Relaxed structures from a DFT study of O at the coincidence interface of Rh(111) with N-terminated TiN(111)

They can include metastable forms and reference structures, such as a clean host or a free molecule. Learned potentials proposed many of the starting structures, and made any amorphous part.

A periodic cell (N52ORh95Ti39), relaxed in r2SCAN with the first 42 atoms held:
187
Lattice="10.7495 0 0 -5.3747 9.3093 0 -5.3747 3.1031 21.6533" pbc="T T T"
Ti 5.374 3.112 17.783
Ti -2.484 3.81 17.783
Ti 0.38 4.551 17.793
Ti 3.301 5.223 17.793
Ti -4.519 5.936 17.786
Ti -1.626 6.723 17.834
Ti 1.259 7.416 17.793
Ti -6.606 8.067 17.834
Ti -0.823 9.596 17.786
Ti -8.7 10.267 17.783
Ti -5.842 10.967 17.786
Ti -2.952 11.709 17.834
Ti -3.728 8.833 17.927
N 0.761 2.892 18.72
N 3.7 3.566 18.724
N -1.254 5.034 18.724
N 1.647 5.73 18.673
N -6.202 6.382 18.72
N -0.368 7.916 18.72
N 2.494 8.59 18.724
N -3.282 7.118 18.843
N -5.437 9.304 18.843
N -2.466 10.077 18.843
N -4.146 4.289 18.853
N 0.416 10.743 18.853
N -7.455 11.467 18.853
Rh -2.357 3.338 20.601
Rh 0.396 3.372 20.629
Rh 3.08 3.438 20.626
Rh -5.03 3.458 20.601
Rh -1.055 5.634 20.626
Rh -6.436 5.826 20.629
Rh -3.788 5.757 20.551
Rh -2.447 7.959 20.623
Rh 0.23 7.992 20.629
Rh -7.835 8.117 20.626
Rh -5.126 8.16 20.623
Rh -1.035 10.319 20.551
Rh -9.172 10.393 20.601
Rh -6.362 10.422 20.551
Rh -3.612 10.38 20.623
Rh 1.647 5.73 20.652
Rh 2.991 1.818 1.137
Rh 0.308 1.852 1.136
Rh 1.63 4.151 1.134
Rh -2.38 6.526 1.138
Rh 0.325 6.539 1.133
Rh 3.041 6.476 1.134
Rh 5.696 6.483 1.138
Rh -1.01 8.836 1.138
Rh 4.38 8.825 1.137
Rh 5.701 1.84 1.157
Rh 8.384 1.851 1.159
Rh 4.337 4.133 1.154
Rh -1.042 4.201 1.157
Rh 7.034 4.17 1.158
Rh -3.712 8.828 1.159
Rh 1.703 8.832 1.154
Rh -1.007 1.059 3.33
Rh 1.678 1.064 3.329
Rh 4.362 1.066 3.331
Rh 7.055 1.06 3.339
Rh -2.348 3.398 3.341
Rh 0.336 3.393 3.339
Rh 3.025 3.394 3.347
Rh 5.71 3.397 3.339
Rh -3.691 5.726 3.336
Rh -1.005 5.728 3.341
Rh 1.679 5.71 3.317
Rh 4.364 5.724 3.327
Rh -5.039 8.045 3.327
Rh -2.353 8.049 3.328
Rh 0.333 8.039 3.325
Rh 3.024 8.036 3.337
Rh -0.996 2.613 5.516
Rh 1.69 2.617 5.524
Rh 4.381 2.62 5.525
Rh 7.069 2.609 5.536
Rh -2.345 4.94 5.542
Rh 0.349 4.947 5.521
Rh 5.73 4.944 5.523
Rh 3.039 4.951 5.527
Rh -3.681 7.269 5.539
Rh -0.999 7.278 5.539
Rh 1.688 7.281 5.526
Rh 4.382 7.275 5.538
Rh -5.022 9.599 5.527
Rh -2.344 9.604 5.532
Rh 0.337 9.606 5.51
Rh 3.038 9.598 5.528
Rh 1.657 8.864 7.649
Rh -2.297 1.821 7.72
Rh 0.392 1.819 7.719
Rh 3.065 1.863 7.726
Rh 5.717 1.882 7.732
Rh -0.966 4.13 7.719
Rh -3.632 4.166 7.747
Rh 1.714 4.163 7.707
Rh 4.419 4.2 7.719
Rh -5.004 6.509 7.732
Rh -2.322 6.479 7.734
Rh 0.351 6.466 7.704
Rh 3.036 6.49 7.71
Rh -6.351 8.819 7.713
Rh -3.669 8.821 7.706
Rh -1.034 8.838 7.73
O 1.565 9.394 9.535
Rh -2.276 3.213 9.893
Rh 0.445 3.323 9.891
Rh 3.148 3.437 9.883
Rh 5.85 3.405 9.91
Rh -0.98 5.61 9.897
Rh 1.703 5.694 9.864
Rh 4.397 5.811 9.904
Rh -2.386 7.968 9.921
Rh 0.208 7.979 9.926
Rh -5.033 8.08 9.915
Rh 2.996 8.086 9.918
Rh -6.291 10.322 9.93
Rh -3.53 10.354 9.929
Rh -3.636 5.652 9.983
Rh -0.862 10.459 9.965
N -2.091 2.152 11.66
N -4.199 4.35 11.663
N -3.33 7.174 11.668
N -5.407 9.304 11.667
N -2.545 10.016 11.717
N 0.306 10.741 11.704
N 0.77 2.882 11.809
N 3.634 3.564 11.816
N -1.277 5.077 11.795
N 1.629 5.738 11.845
N 4.533 6.434 11.802
N -0.437 7.897 11.812
N 2.495 8.576 11.823
Ti 6.967 2.624 12.579
Ti 4.067 1.875 12.728
Ti -0.894 3.389 12.673
Ti 2.003 4.058 12.732
Ti 4.894 4.749 12.698
Ti -2.957 5.52 12.746
Ti -0.03 6.237 12.728
Ti 2.889 6.93 12.726
Ti -4.994 7.656 12.743
Ti 0.815 9.103 12.678
Ti -7.048 9.823 12.696
Ti -4.176 10.508 12.731
Ti -2.116 8.351 12.752
N 5.351 3.109 14.033
N -2.516 3.823 14.02
N 2.035 10.282 14.021
N 2.438 2.384 14.082
N 0.379 4.539 14.085
N 3.284 5.254 14.091
N -4.567 5.98 14.058
N -1.687 6.696 14.071
N 1.216 7.411 14.088
N -6.627 8.123 14.072
N -3.754 8.837 14.068
N -0.866 9.559 14.063
N -5.82 10.975 14.054
Ti -4.157 4.288 15.237
Ti 0.405 10.754 15.234
Ti -7.479 11.48 15.228
Ti 0.778 2.857 15.265
Ti 3.702 3.558 15.265
Ti -1.284 5.03 15.258
Ti 1.637 5.735 15.262
Ti -6.196 6.435 15.266
Ti -3.326 7.179 15.295
Ti -0.437 7.905 15.265
Ti 2.481 8.616 15.255
Ti -5.391 9.302 15.288
Ti -2.523 10.025 15.293
N 2.045 4.058 16.437
N -0.021 6.215 16.436
N 2.881 6.929 16.434
N -3.74 2.63 16.461
N -0.859 3.341 16.454
N 4.952 4.768 16.454
N -2.916 5.485 16.468
N -4.972 7.647 16.5
N -2.093 8.363 16.501
N 0.812 9.088 16.452
N -7.053 9.801 16.463
N -4.155 10.498 16.499
N -1.251 11.222 16.468

A periodic cell (N52ORh95Ti39), relaxed in r2SCAN with the first 42 atoms held:
187
Lattice="10.7495 0 0 -5.3747 9.3093 0 -5.3747 3.1031 21.6533" pbc="T T T"
Ti 5.374 3.112 17.783
Ti -2.484 3.81 17.783
Ti 0.38 4.551 17.793
Ti 3.301 5.223 17.793
Ti -4.519 5.936 17.786
Ti -1.626 6.723 17.834
Ti 1.259 7.416 17.793
Ti -6.606 8.067 17.834
Ti -0.823 9.596 17.786
Ti -8.7 10.267 17.783
Ti -5.842 10.967 17.786
Ti -2.952 11.709 17.834
Ti -3.728 8.833 17.927
N 0.761 2.892 18.72
N 3.7 3.566 18.724
N -1.254 5.034 18.724
N 1.647 5.73 18.673
N -6.202 6.382 18.72
N -0.368 7.916 18.72
N 2.494 8.59 18.724
N -3.282 7.118 18.843
N -5.437 9.304 18.843
N -2.466 10.077 18.843
N -4.146 4.289 18.853
N 0.416 10.743 18.853
N -7.455 11.467 18.853
Rh -2.357 3.338 20.601
Rh 0.396 3.372 20.629
Rh 3.08 3.438 20.626
Rh -5.03 3.458 20.601
Rh -1.055 5.634 20.626
Rh -6.436 5.826 20.629
Rh -3.788 5.757 20.551
Rh -2.447 7.959 20.623
Rh 0.23 7.992 20.629
Rh -7.835 8.117 20.626
Rh -5.126 8.16 20.623
Rh -1.035 10.319 20.551
Rh -9.172 10.393 20.601
Rh -6.362 10.422 20.551
Rh -3.612 10.38 20.623
Rh 1.647 5.73 20.652
Rh 2.968 1.827 1.133
Rh 0.283 1.857 1.137
Rh 1.601 4.161 1.13
Rh -2.402 6.533 1.137
Rh 0.299 6.547 1.129
Rh 3.016 6.483 1.129
Rh 5.673 6.49 1.136
Rh -1.033 8.844 1.137
Rh 4.358 8.831 1.137
Rh 5.679 1.849 1.155
Rh 8.364 1.856 1.159
Rh 4.312 4.144 1.15
Rh -1.069 4.207 1.15
Rh 7.012 4.176 1.159
Rh -3.734 8.834 1.159
Rh 1.681 8.84 1.152
Rh -1.049 1.065 3.337
Rh 1.637 1.073 3.329
Rh 4.317 1.081 3.325
Rh 7.011 1.072 3.335
Rh -2.391 3.407 3.349
Rh 0.297 3.4 3.336
Rh 2.969 3.412 3.325
Rh 5.663 3.416 3.33
Rh -3.731 5.742 3.332
Rh -1.047 5.732 3.328
Rh 1.632 5.732 3.321
Rh 4.319 5.739 3.321
Rh -5.079 8.057 3.329
Rh -2.392 8.061 3.329
Rh 0.291 8.053 3.322
Rh 2.982 8.051 3.335
Rh -1.055 2.624 5.519
Rh 1.627 2.628 5.521
Rh 4.314 2.643 5.503
Rh 7.013 2.646 5.512
Rh -2.395 4.97 5.531
Rh 0.28 4.955 5.514
Rh 2.977 4.963 5.515
Rh 5.67 4.971 5.518
Rh -3.734 7.298 5.543
Rh 1.628 7.288 5.513
Rh 4.326 7.288 5.529
Rh -5.082 9.611 5.539
Rh -2.39 9.616 5.537
Rh 0.29 9.628 5.503
Rh 2.976 9.618 5.533
Rh -1.052 7.312 5.551
Rh 5.649 1.949 7.638
Rh 0.302 1.824 7.739
Rh 8.336 1.823 7.717
Rh 2.977 1.897 7.702
Rh -1.034 4.131 7.707
Rh -3.708 4.209 7.72
Rh 1.639 4.173 7.713
Rh 4.322 4.237 7.706
Rh -2.375 6.506 7.719
Rh 0.291 6.466 7.689
Rh 2.965 6.523 7.706
Rh 5.68 6.56 7.727
Rh 1.608 8.836 7.687
Rh 4.301 8.846 7.732
Rh -3.734 8.863 7.727
Rh -1.053 8.903 7.755
O -0.625 9.671 9.573
Rh -2.434 3.283 9.886
Rh 0.372 3.301 9.894
Rh 3.082 3.427 9.87
Rh 5.689 3.546 9.89
Rh -1.049 5.581 9.885
Rh -3.705 5.696 9.91
Rh 1.628 5.712 9.867
Rh 4.329 5.861 9.893
Rh 0.177 7.88 9.914
Rh 2.87 8.099 9.884
Rh -5.125 8.199 9.928
Rh -3.527 10.378 9.935
Rh 1.257 10.388 9.86
Rh -2.492 7.94 9.954
Rh -6.582 10.377 9.963
N -2.02 2.143 11.671
N -4.159 4.33 11.694
N -3.303 7.176 11.702
N -5.375 9.289 11.693
N -2.534 10.014 11.713
N 0.804 2.863 11.793
N 3.682 3.528 11.773
N -1.25 5.073 11.807
N 1.653 5.719 11.848
N 4.55 6.418 11.801
N -0.4 7.895 11.835
N 2.534 8.569 11.801
N 0.451 10.722 11.754
Ti 4.13 1.84 12.648
Ti 7.049 2.635 12.63
Ti -0.841 3.385 12.685
Ti 2.047 4.031 12.724
Ti 4.931 4.728 12.684
Ti -2.929 5.529 12.738
Ti 0.001 6.23 12.732
Ti 2.913 6.906 12.728
Ti -4.974 7.641 12.741
Ti -2.079 8.364 12.737
Ti 0.879 9.068 12.686
Ti -6.988 9.793 12.741
Ti -4.142 10.494 12.739
N 5.378 3.097 14.028
N -2.486 3.813 14.03
N 2.073 10.267 14.045
N 2.469 2.374 14.067
N 0.408 4.531 14.083
N 3.309 5.24 14.081
N -4.545 5.971 14.06
N -1.665 6.694 14.077
N 1.241 7.402 14.092
N -6.607 8.114 14.074
N -3.73 8.829 14.076
N -0.842 9.559 14.058
N -5.794 10.972 14.065
Ti -4.139 4.284 15.238
Ti 0.424 10.748 15.234
Ti -7.454 11.47 15.245
Ti 0.797 2.847 15.265
Ti 3.725 3.547 15.25
Ti -1.271 5.018 15.261
Ti 1.653 5.72 15.261
Ti -6.181 6.428 15.262
Ti -3.307 7.173 15.299
Ti -0.418 7.894 15.267
Ti 2.5 8.607 15.268
Ti -5.369 9.294 15.298
Ti -2.501 10.027 15.288
N 2.061 4.051 16.433
N -0.006 6.212 16.436
N 2.894 6.919 16.436
N -3.728 2.626 16.463
N -0.843 3.338 16.458
N 4.965 4.763 16.453
N -2.904 5.483 16.47
N -4.959 7.642 16.502
N -2.079 8.36 16.498
N 0.823 9.083 16.453
N -7.039 9.794 16.47
N -4.139 10.493 16.5
N -1.236 11.218 16.465

A periodic cell (N52ORh95Ti39), relaxed in r2SCAN with the first 42 atoms held:
187
Lattice="10.7495 0 0 -5.3747 9.3093 0 -5.3747 3.1031 21.6533" pbc="T T T"
Ti 5.374 3.112 17.783
Ti -2.484 3.81 17.783
Ti 0.38 4.551 17.793
Ti 3.301 5.223 17.793
Ti -4.519 5.936 17.786
Ti -1.626 6.723 17.834
Ti 1.259 7.416 17.793
Ti -6.606 8.067 17.834
Ti -0.823 9.596 17.786
Ti -8.7 10.267 17.783
Ti -5.842 10.967 17.786
Ti -2.952 11.709 17.834
Ti -3.728 8.833 17.927
N 0.761 2.892 18.72
N 3.7 3.566 18.724
N -1.254 5.034 18.724
N 1.647 5.73 18.673
N -6.202 6.382 18.72
N -0.368 7.916 18.72
N 2.494 8.59 18.724
N -3.282 7.118 18.843
N -5.437 9.304 18.843
N -2.466 10.077 18.843
N -4.146 4.289 18.853
N 0.416 10.743 18.853
N -7.455 11.467 18.853
Rh -2.357 3.338 20.601
Rh 0.396 3.372 20.629
Rh 3.08 3.438 20.626
Rh -5.03 3.458 20.601
Rh -1.055 5.634 20.626
Rh -6.436 5.826 20.629
Rh -3.788 5.757 20.551
Rh -2.447 7.959 20.623
Rh 0.23 7.992 20.629
Rh -7.835 8.117 20.626
Rh -5.126 8.16 20.623
Rh -1.035 10.319 20.551
Rh -9.172 10.393 20.601
Rh -6.362 10.422 20.551
Rh -3.612 10.38 20.623
Rh 1.647 5.73 20.652
Rh 0.285 1.846 1.139
Rh 2.968 1.813 1.138
Rh 1.606 4.148 1.134
Rh -2.401 6.519 1.14
Rh 0.304 6.532 1.131
Rh 3.02 6.468 1.134
Rh 5.676 6.477 1.139
Rh -1.031 8.827 1.136
Rh 4.361 8.818 1.139
Rh 5.682 1.83 1.152
Rh 8.367 1.845 1.16
Rh 4.315 4.13 1.156
Rh -1.068 4.197 1.154
Rh 7.013 4.166 1.16
Rh -3.732 8.821 1.161
Rh 1.686 8.822 1.155
Rh -1.046 1.047 3.34
Rh 7.016 1.049 3.337
Rh 1.641 1.052 3.336
Rh 4.329 1.056 3.321
Rh -2.382 3.383 3.343
Rh 0.302 3.383 3.33
Rh 2.977 3.38 3.343
Rh 5.67 3.374 3.334
Rh -3.729 5.709 3.341
Rh -1.039 5.713 3.34
Rh 1.642 5.709 3.33
Rh 4.328 5.706 3.329
Rh -5.074 8.034 3.329
Rh -2.387 8.04 3.332
Rh 0.298 8.031 3.325
Rh 2.989 8.031 3.346
Rh -1.05 2.583 5.529
Rh 1.634 2.587 5.536
Rh 4.329 2.588 5.527
Rh 7.015 2.588 5.528
Rh -2.392 4.918 5.538
Rh 0.293 4.919 5.521
Rh 2.987 4.92 5.525
Rh 5.68 4.921 5.528
Rh -3.73 7.25 5.524
Rh 4.334 7.245 5.518
Rh -1.046 7.258 5.525
Rh 1.642 7.256 5.524
Rh -5.081 9.57 5.538
Rh -2.396 9.576 5.542
Rh 0.294 9.586 5.517
Rh 2.99 9.575 5.554
Rh 0.307 1.803 7.747
Rh 2.971 1.832 7.726
Rh 5.636 1.827 7.728
Rh 8.359 1.764 7.743
Rh -1.025 4.105 7.715
Rh 1.638 4.144 7.711
Rh 7.062 4.134 7.722
Rh 4.334 4.167 7.702
Rh -2.359 6.438 7.738
Rh 5.699 6.402 7.724
Rh 0.291 6.458 7.706
Rh 2.958 6.463 7.715
Rh -3.698 8.812 7.745
Rh -1.081 8.793 7.718
Rh 1.594 8.788 7.71
Rh 4.27 8.806 7.79
O -5.075 7.976 8.919
Rh -2.33 3.243 9.899
Rh 0.363 3.305 9.906
Rh 3.052 3.439 9.898
Rh 5.72 3.439 9.859
Rh -1.021 5.588 9.897
Rh 1.633 5.694 9.879
Rh 4.333 5.771 9.889
Rh -2.422 7.955 9.913
Rh 0.187 7.985 9.897
Rh 2.828 8.047 9.915
Rh -1.077 10.404 9.933
Rh 1.504 10.351 9.913
Rh -3.641 5.592 10.033
Rh -6.46 10.27 10.033
Rh -3.674 10.348 9.976
N -3.314 7.189 11.644
N -2.014 2.175 11.691
N -4.169 4.358 11.676
N -5.378 9.375 11.688
N -2.487 10.046 11.678
N 0.406 10.712 11.699
N 0.802 2.893 11.809
N 3.669 3.562 11.805
N -1.245 5.09 11.816
N 4.552 6.46 11.755
N -0.398 7.907 11.81
N 2.523 8.592 11.806
N 1.651 5.743 11.854
Ti 7.03 2.648 12.611
Ti -4.97 7.702 12.639
Ti 4.133 1.882 12.722
Ti -0.844 3.409 12.708
Ti 2.044 4.06 12.736
Ti 4.922 4.771 12.683
Ti -2.925 5.544 12.745
Ti -0.002 6.251 12.737
Ti 2.923 6.932 12.72
Ti -2.081 8.362 12.732
Ti 0.867 9.079 12.704
Ti -6.991 9.826 12.746
Ti -4.136 10.524 12.742
N 5.38 3.12 14.021
N -2.495 3.833 14.029
N -4.55 5.995 14.044
N -3.731 8.846 14.047
N 2.065 10.286 14.033
N 2.474 2.391 14.075
N 0.406 4.55 14.096
N 3.31 5.267 14.079
N -1.67 6.708 14.067
N 1.24 7.418 14.092
N -6.602 8.137 14.056
N -0.844 9.563 14.057
N -5.789 10.995 14.07
Ti -4.145 4.293 15.233
Ti 0.423 10.76 15.234
Ti -7.463 11.487 15.244
Ti 0.801 2.864 15.273
Ti 3.725 3.568 15.258
Ti -1.273 5.038 15.264
Ti 1.655 5.743 15.261
Ti -6.174 6.451 15.25
Ti -3.317 7.192 15.279
Ti -0.427 7.914 15.266
Ti 2.494 8.624 15.262
Ti -5.368 9.306 15.283
Ti -2.498 10.04 15.289
N 2.062 4.064 16.436
N -0.009 6.221 16.437
N 2.896 6.934 16.433
N -3.729 2.635 16.463
N -0.845 3.349 16.456
N 4.966 4.777 16.451
N -2.908 5.493 16.465
N -4.96 7.653 16.497
N -2.083 8.367 16.496
N 0.823 9.092 16.454
N -7.039 9.803 16.466
N -4.14 10.501 16.497
N -1.238 11.227 16.466

A periodic cell (N52ORh95Ti39), relaxed in r2SCAN with the first 42 atoms held:
187
Lattice="10.7495 0 0 -5.3747 9.3093 0 -5.3747 3.1031 21.6533" pbc="T T T"
Ti 5.374 3.112 17.783
Ti -2.484 3.81 17.783
Ti 0.38 4.551 17.793
Ti 3.301 5.223 17.793
Ti -4.519 5.936 17.786
Ti -1.626 6.723 17.834
Ti 1.259 7.416 17.793
Ti -6.606 8.067 17.834
Ti -0.823 9.596 17.786
Ti -8.7 10.267 17.783
Ti -5.842 10.967 17.786
Ti -2.952 11.709 17.834
Ti -3.728 8.833 17.927
N 0.761 2.892 18.72
N 3.7 3.566 18.724
N -1.254 5.034 18.724
N 1.647 5.73 18.673
N -6.202 6.382 18.72
N -0.368 7.916 18.72
N 2.494 8.59 18.724
N -3.282 7.118 18.843
N -5.437 9.304 18.843
N -2.466 10.077 18.843
N -4.146 4.289 18.853
N 0.416 10.743 18.853
N -7.455 11.467 18.853
Rh -2.357 3.338 20.601
Rh 0.396 3.372 20.629
Rh 3.08 3.438 20.626
Rh -5.03 3.458 20.601
Rh -1.055 5.634 20.626
Rh -6.436 5.826 20.629
Rh -3.788 5.757 20.551
Rh -2.447 7.959 20.623
Rh 0.23 7.992 20.629
Rh -7.835 8.117 20.626
Rh -5.126 8.16 20.623
Rh -1.035 10.319 20.551
Rh -9.172 10.393 20.601
Rh -6.362 10.422 20.551
Rh -3.612 10.38 20.623
Rh 1.647 5.73 20.652
Rh 0.25 1.847 1.138
Rh 2.935 1.818 1.133
Rh 1.569 4.152 1.134
Rh -2.445 6.521 1.137
Rh 0.26 6.531 1.137
Rh 2.981 6.469 1.136
Rh 5.637 6.478 1.136
Rh -1.068 8.83 1.137
Rh 4.324 8.819 1.137
Rh 5.647 1.836 1.158
Rh 8.33 1.845 1.158
Rh 4.279 4.131 1.154
Rh -1.108 4.198 1.153
Rh 6.973 4.165 1.158
Rh -3.768 8.822 1.156
Rh 1.645 8.824 1.155
Rh -1.111 1.049 3.332
Rh 6.949 1.049 3.345
Rh 1.576 1.058 3.322
Rh 4.26 1.061 3.329
Rh -2.455 3.38 3.343
Rh 0.231 3.387 3.327
Rh 2.91 3.387 3.336
Rh 5.602 3.382 3.342
Rh -3.803 5.708 3.342
Rh -1.121 5.713 3.33
Rh 1.57 5.713 3.33
Rh 4.26 5.714 3.325
Rh -5.139 8.036 3.325
Rh -2.455 8.042 3.334
Rh 0.23 8.033 3.328
Rh 2.922 8.032 3.339
Rh -1.139 2.588 5.529
Rh 1.547 2.592 5.524
Rh 4.23 2.6 5.535
Rh 6.917 2.595 5.547
Rh -2.482 4.912 5.53
Rh 0.208 4.912 5.536
Rh 2.901 4.933 5.517
Rh 5.589 4.921 5.527
Rh -3.82 7.241 5.53
Rh -1.137 7.242 5.519
Rh 1.549 7.255 5.52
Rh 4.251 7.253 5.523
Rh -5.168 9.572 5.522
Rh -2.484 9.57 5.516
Rh 0.2 9.588 5.522
Rh 2.89 9.587 5.541
Rh 0.181 1.774 7.708
Rh 2.846 1.8 7.701
Rh 5.483 1.837 7.749
Rh 8.219 1.78 7.745
Rh -1.167 4.109 7.71
Rh 1.574 4.135 7.665
Rh 4.221 4.181 7.714
Rh -2.507 6.422 7.722
Rh 0.161 6.474 7.697
Rh 2.886 6.508 7.692
Rh 5.589 6.485 7.735
Rh -3.843 8.778 7.692
Rh -1.193 8.776 7.707
Rh 1.477 8.805 7.711
Rh 4.197 8.804 7.72
Rh 6.88 4.103 7.777
O 1.996 3.872 9.572
Rh -2.546 3.247 9.931
Rh 0.167 3.274 9.921
Rh -1.186 5.592 9.875
Rh 1.539 5.785 9.874
Rh 4.222 5.883 9.895
Rh -2.599 7.879 9.919
Rh 0.079 7.99 9.881
Rh -5.232 8.092 9.904
Rh 2.758 8.104 9.881
Rh -3.875 10.295 9.886
Rh -1.339 10.303 9.882
Rh 1.292 10.392 9.917
Rh 5.071 3.389 10.018
Rh -3.882 5.503 9.982
Rh -6.625 10.349 9.975
N -1.97 2.16 11.679
N 3.806 3.578 11.716
N -4.034 4.36 11.719
N -3.259 7.225 11.733
N -5.32 9.324 11.664
N -2.439 10.076 11.653
N 0.876 2.879 11.786
N -1.191 5.087 11.813
N 4.59 6.456 11.797
N -0.341 7.913 11.822
N 2.574 8.581 11.813
N 0.53 10.738 11.757
N 1.707 5.71 11.851
Ti 4.224 1.906 12.65
Ti -3.62 2.672 12.672
Ti -0.754 3.396 12.688
Ti 2.175 4.018 12.709
Ti 5.026 4.77 12.657
Ti -2.856 5.577 12.725
Ti 0.064 6.24 12.722
Ti 2.954 6.911 12.728
Ti -4.925 7.686 12.741
Ti -2.011 8.393 12.721
Ti 0.932 9.084 12.71
Ti -4.066 10.517 12.741
Ti -6.942 9.814 12.75
N 2.526 2.397 14.047
N 5.431 3.12 14.028
N -2.437 3.833 14.046
N 0.453 4.543 14.08
N 3.359 5.255 14.071
N -4.501 5.992 14.063
N -1.618 6.716 14.08
N 1.28 7.411 14.092
N -6.567 8.132 14.072
N -3.682 8.855 14.062
N -0.795 9.575 14.059
N 2.118 10.28 14.051
N -5.746 10.989 14.057
Ti 3.765 3.562 15.245
Ti -4.105 4.299 15.246
Ti 0.461 10.757 15.243
Ti -7.417 11.474 15.25
Ti 0.832 2.865 15.262
Ti -1.244 5.028 15.259
Ti 1.68 5.725 15.258
Ti -6.154 6.443 15.259
Ti -3.277 7.199 15.291
Ti -0.385 7.907 15.265
Ti 2.535 8.616 15.265
Ti -5.332 9.313 15.297
Ti -2.462 10.048 15.274
N 2.086 4.059 16.431
N 0.019 6.221 16.434
N 2.918 6.925 16.435
N -3.703 2.636 16.464
N -0.818 3.348 16.456
N 4.99 4.775 16.453
N -2.881 5.496 16.469
N -4.936 7.653 16.5
N -2.055 8.369 16.494
N 0.845 9.089 16.455
N -7.016 9.8 16.472
N -4.115 10.503 16.496
N -1.21 11.226 16.465
